Relaxed structures from a DFT study of the aqueous cleavage of the Si-N bond of Si(NH2)3-NHSi(NH2)3 (a cluster model of silicon nitride) by HF with H3O⁺; 3 further explicit waters, its parts already together

They can include metastable forms and fragments. Learned potentials proposed many of the starting structures.

The reactants' complex (1 F, 23 H, 7 N, 4 O and 2 Si atoms, charge +1, singlet), relaxed in B3LYP-D4 in a continuum of water:
37
pbc="F F F"
N -1.569 2.1 -0.68
Si -1.605 0.834 0.438
N -2.769 1.175 1.628
N -2.239 -0.739 -0.267
N -0.001 0.402 0.845
Si 1.511 1.204 0.777
N 2.281 0.549 -0.76
N 1.269 2.873 0.704
N 2.687 0.803 1.929
F 1.77 -2.071 -0.953
O 0.408 1.167 -2.855
O -0.335 -1.406 -2.269
O -1.885 -2.796 1.646
O 0.792 -2.487 1.38
H -2.411 2.635 -0.878
H -0.943 2.062 -1.486
H -3.12 0.436 2.233
H -2.733 2.061 2.13
H -3.201 -0.658 -0.613
H -2.222 -1.526 0.427
H 0.113 -0.561 1.187
H 3.265 0.813 -0.877
H 2.207 -0.505 -0.813
H 2.049 3.526 0.69
H 0.423 3.263 0.293
H 3.217 -0.064 1.863
H 2.573 1.089 2.899
H 1.457 -2.891 1.955
H 0.68 1.292 -3.776
H 0.094 0.231 -2.794
H 1.759 0.892 -1.593
H 0.483 -1.733 -1.785
H -0.523 -2.062 -2.956
H -2.164 -3.676 1.352
H -1.636 -1.046 -1.064
H 1.216 -2.391 0.475
H -0.898 -2.795 1.569

The products' complex (1 F, 23 H, 7 N, 4 O and 2 Si atoms, charge +1, singlet), relaxed in B3LYP-D4 in a continuum of water:
37
pbc="F F F"
N 2.655 -0.124 0.777
Si 1.509 1.162 0.555
N 2.133 2.776 0.618
N 0.319 0.863 1.78
N 0.708 1.107 -0.974
Si -1.568 -1.968 -0.136
N -0.465 -3.518 -0.487
N -1.297 -1.378 -1.713
N -2.809 -0.5 0.219
F -2.811 -2.993 0.208
O -0.647 -1.637 1.185
O -0.289 4.393 0.642
O 2.147 -2.339 -0.929
O -1.805 2.21 -0.504
H 3.609 0.066 0.466
H 2.301 -1.572 -0.314
H 2.658 3.033 1.455
H 2.649 3.109 -0.199
H 0.671 0.712 2.727
H -0.449 1.534 1.829
H -0.401 -0.696 1.426
H 1.133 1.632 -1.739
H -0.435 -4.143 0.324
H -1.796 -0.587 -2.11
H -0.786 -1.892 -2.425
H 0.513 -3.217 -0.67
H -2.428 0.446 0.032
H 0.409 0.192 -1.321
H -0.923 3.75 0.265
H 0.566 3.897 0.649
H -3.111 -0.507 1.198
H -0.777 -4.084 -1.282
H -2.235 2.453 -1.337
H 2.925 -2.905 -0.82
H -0.913 1.841 -0.765
H 2.702 -0.537 1.711
H -3.663 -0.578 -0.342

An intermediate (1 F, 23 H, 7 N, 4 O and 2 Si atoms, charge +1, singlet), relaxed in B3LYP-D4 in a continuum of water:
37
pbc="F F F"
N -2.929 -0.151 0.241
Si -1.48 -0.489 1.131
N -1.389 -0.223 2.833
N -1.201 -2.181 0.836
N -0.294 0.547 0.438
Si 1.228 1.221 0.883
N 0.984 2.681 -0.394
N 1.52 -0.105 2.279
N 2.718 0.796 0.127
F 1.207 2.354 2.08
O -0.232 -2.358 -1.771
O 0.25 1.359 -2.93
O 1.977 -0.744 -2.246
O -2.02 -0.298 -2.511
H -3.703 -0.808 0.348
H -3.3 0.797 0.32
H -1.829 -0.903 3.453
H -1.549 0.719 3.192
H -2.032 -2.775 0.814
H -0.51 -2.634 1.437
H -0.577 0.812 -0.505
H 0.776 2.335 -1.351
H 0.19 3.269 -0.121
H 1.757 -1.033 1.913
H 2.273 0.16 2.921
H -0.254 -3.281 -2.062
H 3.394 0.199 0.599
H 0.654 -0.221 2.838
H -0.61 0.898 -2.802
H 2.226 -0.325 -1.39
H 3.206 1.461 -0.471
H 1.793 3.307 -0.46
H 0.911 0.64 -2.791
H 1.25 -1.372 -2.029
H -2.414 -0.211 -1.608
H -0.554 -2.36 -0.821
H -1.436 -1.082 -2.42

An intermediate (1 F, 23 H, 7 N, 4 O and 2 Si atoms, charge +1, singlet), relaxed in B3LYP-D4 in a continuum of water:
37
pbc="F F F"
N -2.085 -0.365 -2.759
Si -0.669 0.576 -2.349
N -0.536 1.898 -3.446
N 0.585 -0.639 -2.368
N -0.701 1.241 -0.783
Si -0.291 0.653 0.855
N 1.472 1.536 0.801
N -2.072 -0.118 1.123
N 0.106 0.076 2.712
F -0.883 2.087 1.587
O 0.393 -0.856 0.391
O -2.474 -2.327 -0.824
O 3.103 0.229 2.993
O 2.685 -1.884 1.329
H -2.966 0.151 -2.721
H -2.052 -0.844 -3.661
H 0.198 2.592 -3.312
H -0.688 1.737 -4.44
H 0.432 -1.461 -2.952
H 1.542 -0.314 -2.51
H 0.508 -0.939 -0.593
H 2.104 1.355 1.591
H 1.363 2.55 0.73
H -2.307 -0.423 2.072
H -2.782 0.572 0.862
H -0.435 0.605 3.402
H -0.114 -0.914 2.85
H -1.106 2.176 -0.761
H -1.668 -2.865 -0.796
H -2.311 -1.662 -1.555
H 1.098 0.177 2.976
H 1.971 1.237 -0.041
H 2.484 -2.737 1.743
H 3.421 -0.002 3.878
H -2.212 -0.935 0.503
H 1.811 -1.541 0.992
H 3.077 -0.619 2.482

An intermediate (1 F, 23 H, 7 N, 4 O and 2 Si atoms, charge +1, singlet), relaxed in B3LYP-D4 in a continuum of water:
37
pbc="F F F"
N 1.481 2.854 0.543
Si 0.082 1.922 0.3
N -1.111 2.401 1.398
N -0.401 2.422 -1.413
N 0.287 0.234 0.215
Si -0.813 -1.027 -0.295
N -0.614 -1.693 -1.906
N -1.983 -1.638 0.859
N 0.493 -2.384 0.372
F -1.939 0.158 -0.868
O 1.136 -1.62 3.151
O 1.854 1.905 -3.005
O -1.383 -0.54 3.348
O 1.796 -0.806 -2.99
H 2.248 2.851 -0.126
H 1.813 3.041 1.487
H -1.829 1.757 1.719
H -1.373 3.374 1.539
H -1.186 1.838 -1.729
H -0.694 3.403 -1.479
H 1.179 -0.061 0.608
H -1.331 -1.426 -2.579
H -0.448 -2.695 -1.992
H -1.941 -2.623 1.118
H -2.953 -1.397 0.661
H 0.732 -2.232 1.368
H 1.375 -2.352 -0.148
H 1.247 -2.326 3.805
H 1.843 2.189 -3.931
H 0.149 -3.346 0.289
H 0.242 -1.237 3.336
H 1.858 0.912 -3.034
H 0.39 2.282 -2.09
H -1.66 -0.907 2.457
H -1.958 -0.978 3.993
H 2.481 -1.15 -2.397
H 0.929 -1.106 -2.585

An intermediate (1 F, 23 H, 7 N, 4 O and 2 Si atoms, charge +1, singlet), relaxed in B3LYP-D4 in a continuum of water:
37
pbc="F F F"
N -2.02 -0.053 -1.875
Si -0.281 0.156 -1.846
N 0.502 1.138 -3.036
N 0.28 -1.474 -1.983
N 0.064 0.886 -0.346
Si -0.241 0.362 1.34
N -1.197 2.033 1.756
N 0.413 -1.462 1.056
N 1.346 0.956 1.962
F -0.748 -0.186 2.883
O -1.946 -0.304 0.777
O 3.299 0.933 -2.197
O 3.344 -0.093 0.421
O -2.643 -2.674 1.77
H -2.57 0.797 -2.007
H -2.402 -0.779 -2.484
H 0.314 2.141 -3.028
H 0.49 0.804 -4
H -0.304 -2.169 -2.446
H 1.258 -1.638 -2.218
H -2.123 -0.3 -0.23
H -2.157 2.021 1.401
H -0.741 2.847 1.335
H 1.378 -1.564 1.381
H -0.142 -2.165 1.55
H 4.192 0.094 0.848
H 1.527 1.943 1.767
H 0.82 1.566 -0.399
H 2.359 1.016 -2.482
H 3.267 0.587 -1.276
H 1.466 0.838 2.969
H -1.254 2.205 2.764
H -3.082 -3.239 1.113
H 2.641 0.295 1.041
H 0.408 -1.709 0.05
H -2.254 -1.174 1.157
H -3.264 -2.633 2.514

An intermediate (1 F, 23 H, 7 N, 4 O and 2 Si atoms, charge +1, singlet), relaxed in B3LYP-D4 in a continuum of water:
37
pbc="F F F"
N -2.615 0.359 -1.888
Si -0.993 -0.049 -1.578
N 0.04 0.105 -2.95
N -0.919 -1.869 -1.253
N -0.343 0.697 -0.223
Si -0.59 0.447 1.549
N -2.067 1.779 1.638
N 0.831 -0.94 1.703
N 0.668 1.718 1.94
F -0.867 0.159 3.245
O -1.766 -0.814 1.18
O 2.672 -0.224 -1.726
O 2.982 1.204 0.628
O 1.81 -2.743 -1.152
H -3.25 0.548 -1.115
H -3.115 -0.021 -2.69
H 0.009 0.991 -3.456
H 0.041 -0.656 -3.631
H -1.464 -2.448 -1.901
H 0.055 -2.247 -1.217
H -2.155 -1.206 1.972
H -1.872 2.603 1.063
H -2.239 2.109 2.591
H 1.417 -0.974 0.866
H 1.453 -0.773 2.498
H 3.418 2.057 0.484
H 0.444 2.641 1.563
H 0.472 1.268 -0.437
H 1.811 0.001 -2.153
H 2.723 0.325 -0.905
H 0.806 1.852 2.943
H -2.945 1.382 1.294
H 2.22 -1.85 -1.296
H 2.132 1.421 1.155
H 0.434 -1.874 1.825
H -1.327 -1.965 -0.304
H 2.088 -3.012 -0.264

An intermediate (1 F, 23 H, 7 N, 4 O and 2 Si atoms, charge +1, singlet), relaxed in B3LYP-D4 in a continuum of water:
37
pbc="F F F"
N 0.834 -3.094 0.441
Si 1.265 -1.483 0.792
N 2.406 -0.994 -0.393
N 1.501 -1.339 2.473
N -0.112 -0.345 0.491
Si -1.051 -0.252 -1.2
N -1.755 -2.034 -0.877
N -0.432 1.553 -1.51
N -2.538 0.51 -0.163
F -2.077 -0.121 -2.539
O 0.198 -0.892 -2.148
O 0.803 2.047 1.376
O -1.647 2.829 1.261
O 2.368 2.025 -0.653
H 1.193 -3.572 -0.383
H 0.603 -3.749 1.184
H 3.217 -1.591 -0.553
H 2.674 -0.008 -0.449
H 2.135 -1.977 2.952
H 1.502 -0.424 2.919
H -0.799 -0.561 1.223
H -1.036 -2.626 -0.426
H -1.964 -2.47 -1.78
H -0.6 1.786 -2.493
H 0.587 1.666 -1.357
H -2.936 -0.119 0.542
H -3.312 0.752 -0.79
H -0.656 2.59 1.359
H 1.178 1.932 2.261
H 1.084 -0.958 -1.724
H -2.287 1.382 0.352
H -2.607 -2.117 -0.314
H 0.241 0.627 0.809
H -1.672 3.722 0.888
H -0.879 2.291 -0.955
H 2.736 2.902 -0.832
H 1.835 2.111 0.216

An intermediate (1 F, 23 H, 7 N, 4 O and 2 Si atoms, charge +1, singlet), relaxed in B3LYP-D4 in a continuum of water:
37
pbc="F F F"
N 2.418 -0.495 1.314
Si 1.254 0.744 1.038
N 1.939 2.206 0.447
N 0.211 1.192 2.314
N 0.263 0.158 -0.357
Si -1.111 -1.245 -0.116
N -0.008 -2.579 -1.049
N -1.865 -0.645 -1.659
N -2.195 0.016 0.917
F -2.301 -2.438 0.136
O -0.264 -1.646 1.341
O -0.454 3.774 -0.279
O 2.878 -1.864 -1.122
O -2.128 2.071 -1.778
H 3.297 -0.189 1.734
H 2.83 -1.386 -0.253
H 2.426 2.804 1.115
H 2.478 2.169 -0.419
H 0.065 0.563 3.099
H 0.192 2.165 2.615
H -0.715 -2.298 1.894
H -0.229 0.964 -0.761
H -0.069 -3.462 -0.534
H -2.754 -1.108 -1.855
H -1.29 -0.79 -2.492
H 1.003 -2.36 -1.11
H -1.592 0.665 1.45
H 0.894 -0.13 -1.114
H -1.008 3.142 -0.79
H 0.366 3.278 -0.061
H -2.749 -0.494 1.61
H -0.326 -2.778 -2.002
H -2.039 2.319 -2.71
H 3.448 -2.63 -0.959
H -2.084 1.057 -1.769
H 2.073 -1.321 1.805
H -2.851 0.571 0.362

An intermediate (1 F, 23 H, 7 N, 4 O and 2 Si atoms, charge +1, singlet), relaxed in B3LYP-D4 in a continuum of water:
37
pbc="F F F"
N -2.673 -0.34 -0.447
Si -2.086 1.041 -1.273
N -2.017 0.64 -2.915
N -2.775 2.596 -1.162
N -0.47 1.276 -0.46
Si 0.992 -0.044 -0.297
N 2.621 -1.168 -0.349
N 2.2 1.417 0.262
N -0.035 -1.511 -1.041
F 1.383 0.387 -1.904
O 0.621 -0.458 1.243
O -1.678 -0.169 2.437
O 2.452 0.056 3.023
O 0.562 -3.041 1.727
H -3.559 -0.745 -0.746
H -2.589 -0.36 0.574
H -1.84 -0.306 -3.243
H -1.838 1.335 -3.634
H -3.647 2.797 -1.648
H -2.707 3.142 -0.305
H -0.654 1.569 0.509
H 3.309 -0.849 -1.039
H 3.089 -1.181 0.563
H 1.71 2.284 0.501
H 2.896 1.669 -0.446
H -1.05 -1.351 -0.882
H 0.177 -2.387 -0.553
H 2.959 -0.759 3.147
H -1.713 0.739 2.77
H -0.78 -0.247 1.976
H 0.102 -1.668 -2.044
H 2.434 -2.15 -0.574
H -0.065 2.106 -0.908
H 1.717 -0.188 2.368
H 2.704 1.149 1.118
H 0.566 -2.044 1.577
H -0.319 -3.238 2.077
